Relaxed crystal structures

Mg2CdCl6 (P-31m), relaxed in r2SCAN+rVV10:
{"group": "P-31m", "cell": {"a": 6.397, "c": 5.848}, "sites": [["Cd", "1a", 0, 0, 0], ["Mg", "2c", "1/3", "2/3", 0], ["Cl", "6k", 0.3476, 0, 0.2383]]}

MgBr2 (Fd-3m), relaxed in r2SCAN+rVV10:
{"group": "Fd-3m", "origin": 2, "cell": {"a": 10.831}, "sites": [["Mg", "16d", 0.5, 0.5, 0.5], ["Br", "32e", 0.2534, 0.2534, 0.2534]]}

MgBr2 (Ibam), relaxed in r2SCAN+rVV10:
{"group": "Ibam", "cell": {"a": 8.65, "b": 6.508, "c": 6.737}, "sites": [["Mg", "4a", 0, 0, 0.25], ["Br", "8j", 0.1322, 0.228, 0]]}

CaMg2Br6 (P-31m), relaxed in r2SCAN+rVV10:
{"group": "P-31m", "cell": {"a": 6.851, "c": 6.31}, "sites": [["Ca", "1a", 0, 0, 0], ["Mg", "2c", "1/3", "2/3", 0], ["Br", "6k", 0.354, 0, 0.2414]]}

Mg2ZnCl6 (P-31m), relaxed in r2SCAN+rVV10:
{"group": "P-31m", "cell": {"a": 6.22, "c": 5.829}, "sites": [["Zn", "1a", 0, 0, 0], ["Mg", "2c", "1/3", "2/3", 0], ["Cl", "6k", 0.3293, 0, 0.2349]]}
